Relaxed structures: amorphous SiO2/HfO2 with an oxide layer of 75% U and 25% Sr

Each slab has the added oxide between SiO2 below and HfO2 above. Learned potentials melted, quenched and relaxed it. DFT then relaxed only its middle, for up to 12 steps.

A slab (Hf24O116Si24Sr2U6), relaxed in r2SCAN:
172
Lattice="10.5 0 0 0 10.5 0 0 0 30" pbc="T T F"
O 7.008 1.477 5.208
O 7.602 4.289 5.241
O 7.91 9.407 5.294
O 3.692 1.853 5.409
O 3.615 4.779 5.509
O 8.846 6.849 5.467
O 2.352 7.379 5.584
O 5.194 10.15 5.612
O 0.074 8.82 5.817
O 2.514 9.981 5.91
Si 6.789 10.482 5.853
Si 7.038 2.917 5.978
Si 9.007 8.393 6.019
Si 7.943 5.652 6.114
Si 3.836 0.393 6.162
Si 3.943 3.288 6.163
Si 2.973 6.073 6.331
Si 1.629 8.667 6.305
O 6.534 6.389 6.426
O 5.534 3.272 6.519
O 8.116 2.613 7.144
O 1.665 5.462 7.083
O 4.109 6.675 7.337
O 2.869 3.189 7.393
O 8.678 5.124 7.478
O 6.96 10.434 7.473
O 8.649 8.45 7.618
O 0.127 3.354 7.696
O 3.984 0.674 7.768
Si 5.672 6.67 7.757
Si 1.584 4.051 7.861
O 1.655 8.47 7.931
Si 9.042 3.619 7.992
Si 7.398 9.168 8.394
O 6.181 8.06 8.453
O 5.913 5.393 8.725
Si 3.735 0.559 9.37
O 1.831 4.211 9.459
Si 1.803 8.621 9.533
O 8.824 3.536 9.566
O 7.611 9.873 9.83
O 2.64 9.959 9.761
O 3.14 1.924 9.962
O 5.082 0.092 10.145
O 0.299 8.833 10.111
O 6.843 1.953 10.174
Si 5.537 5.166 10.282
Si 2.865 3.429 10.427
O 4.297 4.164 10.432
O 2.561 7.42 10.365
Si 6.595 0.418 10.582
Si 7.768 3.17 10.726
O 5.05 6.626 10.837
O 6.816 4.474 10.996
O 8.489 7.694 11.17
Si 9.811 8.609 11.348
Si 3.663 7.08 11.545
O 2.225 3.463 11.917
O 8.569 2.628 11.998
O 9.412 9.996 12.129
O 6.819 0.204 12.191
O 3.255 5.811 12.521
O 0.062 7.635 12.451
O 3.652 8.256 12.656
O 8.994 5.143 12.939
O 6.427 6.316 13.121
Si 8.123 10.25 13.101
Si 2.53 4.452 13.162
U 8.225 6.851 13.167
O 3.915 0.514 13.631
O 7.596 8.818 13.713
O 1.228 5.27 13.752
O 0.16 2.43 14.016
U 1.469 7.291 14.021
U 8.92 3.038 14.063
O 7.168 3.551 14.197
O 3.339 3.739 14.328
O 1.401 9.087 14.337
U 4.721 9.513 14.292
O 8.431 0.73 14.354
Sr 5.343 5.121 14.947
O 9.977 6.93 14.889
O 5.253 7.895 15.14
Sr 2.164 1.532 15.192
O 7.673 6.246 15.538
O 5.973 0.338 15.555
O 2.68 6.916 15.603
O 9.608 4.346 15.675
Si 9.262 5.87 15.913
O 3.487 9.623 15.9
O 7.688 2.376 16.54
U 7.6 0.57 16.699
O 8.15 9.225 16.693
Hf 3.815 7.835 17.073
Hf 7.173 7.472 17.188
O 0.58 2.189 17.266
O 5.43 6.313 17.288
O 9.364 6.442 17.388
O 5.679 8.856 17.578
O 3.138 6.529 18.55
O 8.794 0.962 18.631
O 3.146 8.955 18.639
O 6.284 0.858 18.765
U 10.313 2.544 18.944
O 6.234 4.045 18.943
O 3.729 0.938 19.023
O 8.927 4.22 18.98
O 0.859 4.438 18.956
O 7.729 7.298 19.042
O 3.69 3.981 19.094
O 0 8.128 19.099
Hf 4.927 5.643 19.207
Hf 10.095 6.123 19.317
Hf 4.987 9.741 19.266
O 0.688 0.368 19.354
Hf 5.042 2.458 19.512
O 5.093 7.671 19.915
Si 0.126 9.445 19.985
Hf 2.79 7.69 20.344
Hf 7.76 0.734 20.438
O 1.373 2.511 20.524
Hf 7.636 4.167 20.525
Hf 2.279 4.393 20.502
Hf 2.419 0.684 20.569
O 1.27 6.241 20.571
O 6.601 9.594 20.645
Hf 6.972 7.567 20.817
O 6.596 2.374 20.861
O 9.171 2.418 20.854
O 6.317 5.676 20.865
O 9.275 9.7 20.891
O 3.734 5.848 21.013
O 8.966 5.93 20.988
O 1.427 9.252 20.951
O 3.869 9.614 21.036
O 3.852 2.369 21.101
O 2.701 0.709 22.659
O 7.951 0.691 22.659
O 2.701 4.202 22.652
O 7.951 4.192 22.653
O 2.701 7.711 22.656
O 7.951 7.695 22.657
O 5.23 4.199 22.848
O 5.23 0.7 22.852
O 10.48 0.702 22.855
O 10.48 4.199 22.854
O 5.23 7.703 22.85
O 10.478 7.704 22.856
Hf 9.366 2.449 23.14
Hf 4.115 2.45 23.138
Hf 9.368 5.949 23.139
Hf 4.118 5.951 23.134
Hf 4.114 9.452 23.141
Hf 9.364 9.451 23.143
Hf 1.451 0.704 24.246
Hf 6.7 0.695 24.243
Hf 1.456 4.202 24.241
Hf 6.703 4.194 24.238
Hf 1.453 7.705 24.243
Hf 6.701 7.695 24.241
O 7.995 2.443 24.611
O 2.748 2.458 24.614
O 8 5.939 24.612
O 2.751 5.955 24.607
O 7.995 9.44 24.617
O 2.746 9.456 24.616
O 5.554 2.448 24.666
O 0.305 2.454 24.671
O 5.557 5.948 24.662
O 0.31 5.954 24.666
O 5.553 9.448 24.669
O 0.303 9.456 24.672

A slab (Hf24O116Si24Sr2U6), relaxed in r2SCAN:
172
Lattice="10.5 0 0 0 10.5 0 0 0 30" pbc="T T F"
O 0.666 5.363 5.097
O 9.705 2.914 5.179
O 4.953 0.424 5.537
O 2.442 7.147 5.466
O 10.183 0.298 5.606
O 7.594 1.298 5.617
O 0.193 8.203 5.703
O 2.316 9.972 5.704
Si 10.303 4.247 5.912
O 4.221 5.457 5.945
Si 0.956 6.766 5.92
Si 9.18 1.547 5.955
O 5.508 2.968 6.073
Si 6.073 1.426 6.219
O 6.653 5.391 6.21
O 4.506 8.368 6.165
Si 0.749 9.684 6.169
Si 3.874 9.891 6.24
O 9.153 5.271 6.371
Si 3.725 6.947 6.402
Si 5.353 4.503 6.59
O 0.578 3.699 7.234
Si 7.882 5.614 7.216
O 0.909 6.389 7.519
O 9.308 1.839 7.554
O 6.154 0.969 7.785
O 0.769 9.697 7.802
O 3.804 10.355 7.804
O 7.91 7.113 7.866
O 3.369 6.848 7.999
O 5.13 4.514 8.211
Si 10.492 2.656 8.329
O 7.689 4.542 8.437
O 1.204 1.643 8.707
Si 2.011 6.292 8.705
Si 4.909 0.551 8.754
Si 0.881 0.108 9.116
Si 6.303 4.572 9.328
O 4.252 1.847 9.43
Si 7.671 7.078 9.51
O 9.918 3.354 9.643
O 2.124 4.967 9.632
O 5.467 10.019 9.825
O 9.997 0.046 9.95
O 6.384 6.115 9.863
O 1.885 7.463 9.893
O 2.045 10.091 10.071
O 9.02 6.481 10.231
O 7.471 8.498 10.212
O 6.094 3.392 10.44
Si 4.724 2.513 10.821
Si 6.676 9.735 10.846
O 7.663 0.501 10.94
Si 2.213 8.702 10.888
Si 10.128 3.3 11.242
Si 2.381 4.525 11.204
Si 9.238 0.444 11.319
O 3.723 3.654 11.31
O 1.167 3.544 11.611
O 3.655 9.022 11.58
Si 8.895 5.992 11.768
O 4.7 1.262 11.888
O 9.688 1.894 11.853
O 9.205 4.427 11.904
O 1.209 8.611 12.134
O 7.373 6.243 12.292
O 5.986 9.538 12.313
O 2.494 5.665 12.356
Si 4.473 10.184 12.394
O 9.478 9.934 12.528
O 9.724 6.784 12.905
Hf 10.427 8.587 13.548
O 3.805 10.265 13.873
O 8.054 8.555 14.117
U 7.463 6.781 14.302
U 2.7 5.806 14.507
O 1.952 7.745 14.555
O 7.226 5.021 14.761
O 4.618 6.415 14.751
O 3.359 4.004 14.872
O 0.796 5.183 15.13
O 0.657 9.921 15.079
Hf 2.692 9.505 15.297
O 9.385 6.946 15.601
O 1.77 2.048 15.957
O 5.055 2.078 16.015
O 9.145 1.246 16.127
O 6.641 7.595 16.111
Si 10.132 5.634 16.185
Sr 7.384 3.01 16.303
O 4.12 8.558 16.304
Sr 8.204 9.361 16.505
O 9.178 4.431 16.731
U 0.449 0.965 16.825
U 3.769 3.049 16.844
O 2.991 6.131 16.776
U 4.959 6.889 17.002
O 5.314 4.642 17.172
O 2.325 10.334 17.207
O 6.104 10.326 17.456
O 0.279 5.911 17.655
O 2.427 3.841 17.793
O 10.139 9.905 17.809
O 6.331 6.53 18.399
O 10.429 2.417 18.612
Hf 2.005 5.822 18.709
Hf 9.615 4.465 18.847
O 4.725 3.008 18.944
O 1.795 7.754 18.932
O 7.625 3.591 18.968
O 4.526 8.462 18.954
O 7.86 8.787 19.097
O 7.937 0.801 19.168
Hf 5.907 4.698 19.349
Hf 2.551 9.532 19.262
U 6.082 10.058 19.304
O 4.041 0.501 19.523
O 3.908 5.772 19.547
O 0.927 4.566 19.815
O 8.808 6.002 19.75
Hf 9.572 10.112 19.788
O 1.12 0.339 19.851
Hf 0.684 2.381 20.564
Hf 7.856 7.378 20.642
Hf 4.396 2.1 20.706
Hf 7.852 2.236 20.65
Hf 4.457 7.363 20.728
O 6.151 0.912 20.913
O 6.148 6.145 20.866
O 9.46 3.533 21.006
O 9.534 1.082 21.097
O 2.598 2.888 21.065
O 6.033 3.453 21.105
O 6.072 8.726 21.066
O 9.433 8.676 21.129
O 2.959 8.764 21.111
O 0.837 2.254 22.802
O 4.34 2.251 22.797
O 7.839 2.255 22.797
O 0.846 7.504 22.784
O 4.34 7.503 22.795
O 7.839 7.505 22.788
O 0.845 4.779 22.986
O 4.343 4.779 22.987
O 7.843 4.782 22.985
O 0.843 10.034 22.981
O 4.344 10.03 22.994
O 7.841 10.032 22.988
Hf 2.593 3.663 23.281
Hf 6.093 3.665 23.276
Hf 9.592 3.667 23.282
Hf 2.592 8.916 23.273
Hf 6.093 8.917 23.278
Hf 9.592 8.919 23.267
Hf 0.842 0.999 24.382
Hf 4.343 1.002 24.383
Hf 7.843 1.003 24.381
Hf 4.344 6.25 24.378
Hf 0.846 6.256 24.37
Hf 7.844 6.255 24.373
O 2.587 7.548 24.748
O 9.594 7.55 24.738
O 2.592 2.296 24.757
O 6.09 2.296 24.752
O 9.586 2.299 24.759
O 2.595 5.105 24.803
O 6.094 5.103 24.801
O 9.594 5.11 24.8
O 6.096 7.545 24.75
O 2.589 10.353 24.802
O 6.095 10.354 24.809
O 9.595 10.355 24.798

A slab (Hf24O116Si24Sr2U6), relaxed in r2SCAN:
172
Lattice="10.5 0 0 0 10.5 0 0 0 31" pbc="T T F"
O 9.567 7.525 5.48
O 6.724 8.22 5.458
O 1.742 6.793 5.935
O 4.538 7.1 5.979
Si 8.147 7.855 6.248
Si 5.357 8.448 6.397
Si 0.199 6.823 6.458
O 7.968 3.675 6.628
O 10.166 5.298 6.707
Si 3.17 6.574 6.708
O 4.016 9.436 6.739
O 6.979 1.038 6.92
O 5.403 3.307 6.908
O 3.407 5.007 6.959
O 8.493 9.266 7.03
O 7.877 6.436 7.092
Si 6.842 2.643 7.256
Si 8.683 5.002 7.314
Si 7.304 10.127 7.741
O 6.141 8.973 7.754
Si 4.506 4.257 7.875
O 0.11 7.643 7.86
O 3.148 7.397 8.112
Si 3.329 9.028 8.187
O 1.824 9.548 8.437
O 5.345 5.358 8.788
O 6.963 2.756 8.866
O 3.683 3.305 8.886
O 8.854 4.557 8.887
Si 0.592 8.653 9.024
O 7.638 0.006 9.268
O 9.391 1.949 9.513
O 4.172 9.455 9.503
O 10.077 9.801 9.507
Si 8.345 3.191 9.63
Si 9.042 0.418 9.94
Si 4.949 5.811 10.321
O 0.963 7.792 10.339
Si 3.279 3.371 10.433
O 4.327 7.237 10.546
O 1.705 3.461 10.745
O 3.837 4.802 10.919
Si 4.71 8.786 10.893
O 8.086 3.207 11.239
O 3.984 2.183 11.279
O 6.213 8.913 11.322
O 6.147 5.613 11.419
O 8.815 0.544 11.543
O 0.3 5.603 11.632
Si 0.714 7.2 11.834
Si 1.058 4.229 12.026
O 6.426 1.415 12.061
Si 7.973 1.817 12.129
O 3.773 9.29 12.175
Si 5.041 2.098 12.495
O 0.073 3.111 12.623
O 2.149 7.134 12.638
O 10.152 8.014 12.698
Sr 7.712 7.97 12.771
Si 5.684 5.156 12.933
O 5.349 3.582 13.066
O 2.157 4.564 13.192
O 4.398 5.975 13.53
O 8.506 2.021 13.643
Si 2.762 6.013 13.636
O 4.502 1.139 13.678
O 7.017 5.586 13.746
Si 9.945 2.672 14.031
Hf 3.947 9.821 14.003
O 0.428 1.701 14.845
O 7.956 9.405 14.819
O 9.621 4.005 14.906
O 5.381 8.873 14.977
O 2.28 6.452 15.125
Sr 10.289 8.927 15.072
O 9.104 6.742 15.235
O 2.284 10.197 15.215
O 6.663 3.388 15.48
O 3.295 2.285 15.574
U 8.107 5.194 15.569
Si 6.695 9.505 15.778
O 6.071 0.553 15.98
U 1.817 1.288 16.43
O 6.626 6.238 16.396
U 5.384 2.375 16.48
O 0.429 5.372 17.123
O 10.195 0.579 17.182
O 3.566 4.811 17.264
U 1.932 6.35 17.267
O 7.037 9.066 17.318
O 3.628 7.37 17.415
O 0.607 8.129 17.45
O 1.467 2.708 17.547
O 8.386 4.313 17.596
Hf 5.215 6.071 17.8
O 7.606 1.782 17.894
O 4.126 1.889 17.866
O 3.559 9.92 17.874
O 5.706 3.894 17.953
Si 9.072 1.125 18.196
Hf 3.669 3.655 19.111
O 5.506 7.747 19.095
O 9.645 2.264 19.262
U 7.538 3.782 19.255
O 6.869 5.706 19.283
O 8.9 7.756 19.349
Hf 7.201 8.917 19.314
O 8.898 10.385 19.337
O 2.022 7.545 19.414
Hf 0.25 8.646 19.372
U 3.729 9.016 19.435
O 1.927 4.976 19.462
O 4.449 5.485 19.579
O 1.733 10.119 19.674
O 5.642 10.269 19.69
O 9.262 4.822 19.996
O 2.279 2.517 20.112
Hf 0.485 3.68 20.131
O 5.057 2.801 20.301
O 7.5 2.391 20.852
Hf 2.082 6.31 21.134
Hf 5.546 6.326 21.101
Hf 8.801 6.542 21.076
O 0.199 7.443 21.073
O 7.112 7.727 21.131
O 3.854 7.885 21.099
Hf 1.83 0.94 21.228
Hf 5.655 1.137 21.169
Hf 9.072 1.065 21.217
O 3.759 0.214 21.518
O 0.207 2.293 21.565
O 0.129 10.259 21.629
O 0.593 4.97 21.684
O 7.187 5.158 21.669
O 7.362 10.473 21.667
O 3.73 5.264 21.776
O 2.011 1.073 23.308
O 5.523 1.074 23.305
O 9.016 1.08 23.305
O 2.02 6.322 23.3
O 5.515 6.325 23.303
O 9.015 6.327 23.3
O 2.017 3.793 23.496
O 5.516 3.795 23.493
O 9.016 3.8 23.5
O 2.014 9.045 23.498
O 5.515 9.047 23.502
O 9.015 9.05 23.497
Hf 0.267 4.912 23.783
Hf 3.766 4.911 23.784
Hf 7.265 4.914 23.783
Hf 0.265 10.165 23.789
Hf 3.765 10.159 23.788
Hf 7.265 10.165 23.79
Hf 2.015 2.326 24.891
Hf 5.517 2.328 24.887
Hf 9.016 2.327 24.892
Hf 2.014 7.573 24.886
Hf 5.514 7.574 24.889
Hf 9.014 7.577 24.885
O 0.263 1.032 25.266
O 3.768 1.03 25.258
O 7.27 1.033 25.266
O 0.267 3.475 25.315
O 3.766 3.472 25.314
O 7.263 3.476 25.312
O 0.268 6.281 25.255
O 3.766 6.278 25.259
O 7.264 6.282 25.257
O 0.263 8.722 25.314
O 3.762 8.721 25.317
O 7.266 8.723 25.315

A slab (Hf24O116Si24Sr2U6), relaxed in r2SCAN:
172
Lattice="10.5 0 0 0 10.5 0 0 0 30" pbc="T T F"
O 8.241 4.316 5.025
O 0.232 5.026 5.144
O 5.349 4.508 5.157
O 10.277 2.437 5.546
O 2.716 5.594 5.558
O 0.695 7.567 5.615
Si 9.689 3.949 5.73
Si 6.854 4.629 5.84
O 0.072 10.287 5.793
O 8.18 1.117 5.987
Si 1.188 6.043 5.962
O 2.595 9.152 5.973
Si 3.985 4.705 6.083
O 5.634 1.477 6.206
Si 9.772 1.103 6.345
O 3.477 3.138 6.322
O 6.851 6.189 6.349
Si 0.996 9.025 6.281
O 5.046 8.304 6.786
Si 7.044 1.832 6.902
Si 4.295 1.884 7.019
O 6.988 3.467 6.991
Si 3.743 9.258 7.123
O 3.729 0.395 7.336
O 4.532 5.652 7.333
Si 5.669 6.847 7.289
O 9.613 4.097 7.358
O 0.929 5.877 7.573
O 0.747 9.041 7.892
O 9.845 1.242 7.996
O 7.288 1.22 8.398
O 4.702 2.615 8.403
Si 10.188 5.199 8.396
O 3.22 8.6 8.516
O 8.946 6.193 8.681
O 6.398 7.083 8.714
Si 8.732 1.263 9.157
Si 1.742 8.803 9.178
Si 7.594 6.379 9.562
O 0.271 4.87 9.837
O 8.785 2.704 9.925
Si 4.781 2.315 10.024
O 1.348 7.443 9.99
O 8.969 0.014 10.138
O 7.124 4.904 10.123
O 1.748 10.073 10.19
O 4.024 0.921 10.368
O 6.298 2.422 10.572
Si 7.554 3.419 10.685
Si 1.043 6.023 10.704
O 1.823 2.26 10.777
O 4.059 3.459 10.917
O 7.823 7.224 10.934
O 6.436 9.814 10.931
Si 2.516 0.76 11.015
O 2.353 5.196 11.116
Si 2.54 3.598 11.432
U 7.996 9.43 11.675
O 0.136 6.292 11.989
O 8.008 3.77 12.208
O 5.335 6.972 12.153
O 9.678 8.691 12.492
O 2.562 0.446 12.598
O 7.932 0.923 12.729
U 6.726 5.973 12.811
O 2.096 3.54 13.002
O 5.455 4.534 13.021
O 10.405 1.888 13.09
Si 10.058 7.211 13.176
O 7.146 8.726 13.57
O 8.655 6.479 13.676
O 4.779 9.865 13.729
U 8.55 2.383 13.886
Si 1.028 2.75 13.94
Sr 3.151 7.447 14.22
O 4.552 2.239 14.441
O 0.597 7.379 14.367
Hf 3.291 0.563 14.484
Si 6.122 9.547 14.528
O 7.292 3.811 14.676
O 10.43 3.753 14.688
O 5.699 6.317 14.758
O 1.781 1.838 15.009
O 6.838 0.391 15.187
U 5.19 3.904 15.258
O 2.79 9.44 15.575
O 3.477 4.653 15.651
O 9.101 1.876 15.779
O 5.673 8.599 15.798
Si 5.689 6.923 16.292
Sr 9.686 6.977 16.363
O 4.704 0.472 16.566
Si 6.263 0.994 16.644
O 0.971 5.17 16.642
O 6.163 2.612 16.675
Hf 10.107 3.35 16.75
O 4.097 7.155 16.842
O 5.757 5.272 16.933
O 7.184 7.157 17.032
O 8.781 4.755 17.113
Hf 3.946 9.215 17.265
O 7.31 0.481 17.773
O 1.192 2.871 17.816
U 2.328 5.364 17.977
Hf 7.227 5.123 18.309
O 9.255 9.064 18.304
O 0.734 7.043 18.399
O 3.786 4.087 18.507
O 2.56 9.339 18.614
O 5.53 9.129 18.697
Hf 7.41 8.172 18.825
O 9.193 2.655 18.885
O 4.948 1.369 19.06
Hf 0.707 9.012 19.145
O 0.28 0.491 19.179
Hf 8.684 0.558 19.233
O 8.611 6.461 19.203
O 3.132 6.542 19.43
O 6.142 6.585 19.488
O 1.061 4.714 19.609
Hf 0.744 2.47 19.726
O 6.744 3.857 19.751
U 4.544 2.896 20.162
Hf 10.306 6.231 20.208
O 2.61 2.365 20.318
O 7.618 9.492 20.286
Hf 5.74 10.287 20.444
O 7.246 1.373 20.518
Hf 4.606 6.69 20.705
O 0.184 8.105 20.839
Hf 8.293 3.064 20.94
O 9.843 1.753 21.155
O 9.55 4.697 21.239
O 4.617 4.742 21.253
O 4.896 8.559 21.275
O 4.782 1.288 21.415
O 3.317 3.126 22.961
O 8.566 3.119 22.961
O 3.316 6.621 22.96
O 8.565 6.623 22.96
O 3.315 10.119 22.959
O 8.565 10.122 22.962
O 0.596 3.12 23.157
O 5.844 3.121 23.159
O 0.594 6.617 23.157
O 5.844 6.622 23.156
O 0.592 10.119 23.157
O 5.845 10.122 23.157
Hf 4.733 1.37 23.441
Hf 9.981 1.371 23.443
Hf 4.731 4.872 23.444
Hf 9.981 4.868 23.444
Hf 4.731 8.372 23.443
Hf 9.98 8.368 23.443
Hf 2.069 3.12 24.547
Hf 7.318 3.12 24.548
Hf 2.068 6.618 24.547
Hf 7.317 6.621 24.546
Hf 2.067 10.119 24.544
Hf 7.319 10.121 24.548
O 3.365 1.372 24.912
O 8.615 1.374 24.919
O 3.364 4.874 24.919
O 8.612 4.872 24.916
O 3.365 8.37 24.918
O 8.616 8.371 24.919
O 0.923 1.37 24.97
O 6.173 1.37 24.973
O 0.921 4.869 24.974
O 6.171 4.872 24.971
O 0.924 8.369 24.967
O 6.174 8.373 24.97

A slab (Hf24O116Si24Sr2U6), relaxed in r2SCAN:
172
Lattice="10.5 0 0 0 10.5 0 0 0 30" pbc="T T F"
O 6.974 1.133 5.075
O 1.548 0.157 5.3
O 4.211 0.313 5.256
O 9.504 0.503 5.266
O 8.792 3.213 5.265
Si 8.408 1.641 5.664
O 10.424 8.464 5.793
Si 5.689 0.572 5.926
O 9.564 5.928 5.913
Si 2.854 0.858 5.972
O 3.076 2.492 6.047
Si 0.152 10.073 5.959
Si 8.686 4.574 6.21
O 7.142 5.053 6.192
O 6.045 9.573 6.42
Si 9.586 7.378 6.691
O 4.683 4.481 6.809
O 8.088 7.968 6.79
O 5.433 1.809 6.963
Si 4.251 2.934 7.108
O 8.391 1.663 7.299
Si 5.97 5.375 7.256
O 5.741 6.997 7.335
Si 6.633 8.383 7.333
O 2.651 0.529 7.582
O 0.504 2.255 7.637
O 0.215 10.229 7.595
O 9.149 4.119 7.704
Si 9.465 2.589 8.101
Si 1.196 0.878 8.216
O 10.138 7.206 8.224
O 3.826 2.789 8.648
O 6.43 4.784 8.692
O 6.766 9.087 8.775
O 9.29 2.168 9.645
Si 10.053 6.418 9.613
O 1.764 1.262 9.716
O 0.575 5.18 9.766
O 8.595 5.743 9.855
Si 2.981 2.379 10.004
Si 7.267 4.86 10.062
Si 6.535 9.597 10.294
O 7.297 0.545 10.531
O 7.256 3.314 10.69
O 0.022 7.522 10.675
O 4.953 9.667 10.684
Si 8.147 1.913 10.773
O 2.203 3.586 10.762
O 4.143 2.007 11.075
O 2.581 8.37 11.141
Si 1.123 4.674 11.211
O 6.49 5.659 11.207
O 7.184 8.398 11.202
Si 4.039 8.776 11.738
Si 1.235 7.625 11.766
Si 6.466 7.118 11.91
O 4.879 7.389 11.929
O 1.699 6.004 12.026
O 10.402 4.053 12.086
O 8.892 1.897 12.215
O 4.133 4.614 12.319
U 5.066 3.103 12.669
O 0.668 8.368 13.011
Si 9.575 3.114 13.126
O 6.142 1.761 13.216
O 3.972 9.409 13.209
O 7.198 6.903 13.324
O 3.279 1.686 13.784
O 0.162 2.308 14.104
O 8.5 3.816 14.072
O 1.991 4.182 14.174
Sr 0.715 10.146 14.318
U 3.075 5.621 14.432
O 4.916 6.75 14.65
O 4.569 3.767 14.678
O 2.616 7.436 14.731
Si 6.543 7.017 14.806
Hf 4.371 8.873 15.123
O 6.454 8.569 15.252
O 5.101 0.299 15.442
Sr 7.496 0.542 15.403
U 3.707 1.81 15.578
Si 0.256 2.844 15.683
O 7.076 5.874 15.771
O 2.704 10.082 15.777
O 10.477 4.451 15.947
O 9.449 9.496 15.903
O 9.384 2.268 16.308
O 6.857 2.954 16.273
O 1.54 2.204 16.444
U 8.219 4.222 16.434
O 2.408 5.405 16.497
O 4.063 8.138 17.132
O 4.272 2.054 17.304
O 0.998 7.613 17.286
O 9.008 6.056 17.485
Hf 2.325 9.157 17.525
Si 9.522 9.843 17.451
O 8.339 0.405 17.756
U 0.818 5.706 17.776
O 0.538 10.44 17.766
O 8.351 3.699 18.494
O 0.564 3.871 18.509
O 5.756 5.563 18.675
O 2.897 0.203 18.758
Hf 1.09 1.712 18.773
O 9.39 8.807 18.774
O 6.061 0.344 19.033
U 4.46 6.922 19.143
Hf 7.751 1.693 19.2
O 6.039 2.875 19.204
O 2.643 5.615 19.155
O 6.413 7.989 19.158
O 2.753 2.732 19.302
Hf 8.339 7.013 19.288
O 2.786 8.167 19.299
Hf 4.476 1.597 19.456
O 9.785 1.958 19.575
O 10.226 6.002 19.673
Hf 9.602 4.046 20.311
O 1.058 0.434 20.499
O 7.876 5.511 20.502
Hf 2.791 4.232 20.632
Hf 6.221 4.349 20.555
Hf 6.285 9.555 20.563
O 8.008 0.271 20.692
Hf 2.668 9.645 20.686
Hf 9.835 9.766 20.697
O 4.524 5.596 20.819
O 4.413 0.264 20.954
O 4.569 8.251 21.001
O 8.172 8.261 21.027
O 4.455 3.049 21.1
O 7.893 3.031 21.051
O 0.95 3.48 21.095
O 0.909 8.488 21.134
O 2.72 4.257 22.731
O 6.231 4.255 22.734
O 9.727 4.257 22.734
O 2.723 9.505 22.726
O 6.231 9.505 22.728
O 9.726 9.506 22.727
O 2.722 1.728 22.926
O 6.227 1.727 22.923
O 9.724 1.729 22.928
O 2.725 6.977 22.926
O 6.224 6.976 22.922
O 9.723 6.976 22.927
Hf 0.973 2.844 23.217
Hf 4.474 2.842 23.21
Hf 7.976 2.846 23.215
Hf 0.973 8.091 23.208
Hf 4.475 8.092 23.211
Hf 7.974 8.093 23.209
Hf 2.723 0.253 24.313
Hf 6.226 0.257 24.313
Hf 9.724 0.253 24.314
Hf 2.723 5.505 24.318
Hf 6.224 5.508 24.317
Hf 9.723 5.506 24.32
O 0.973 1.399 24.744
O 4.475 1.401 24.735
O 7.974 1.403 24.742
O 0.976 4.21 24.694
O 4.471 4.21 24.682
O 7.979 4.211 24.692
O 0.973 6.653 24.741
O 4.476 6.653 24.744
O 7.97 6.654 24.741
O 0.976 9.456 24.683
O 4.475 9.46 24.681
O 7.977 9.46 24.684
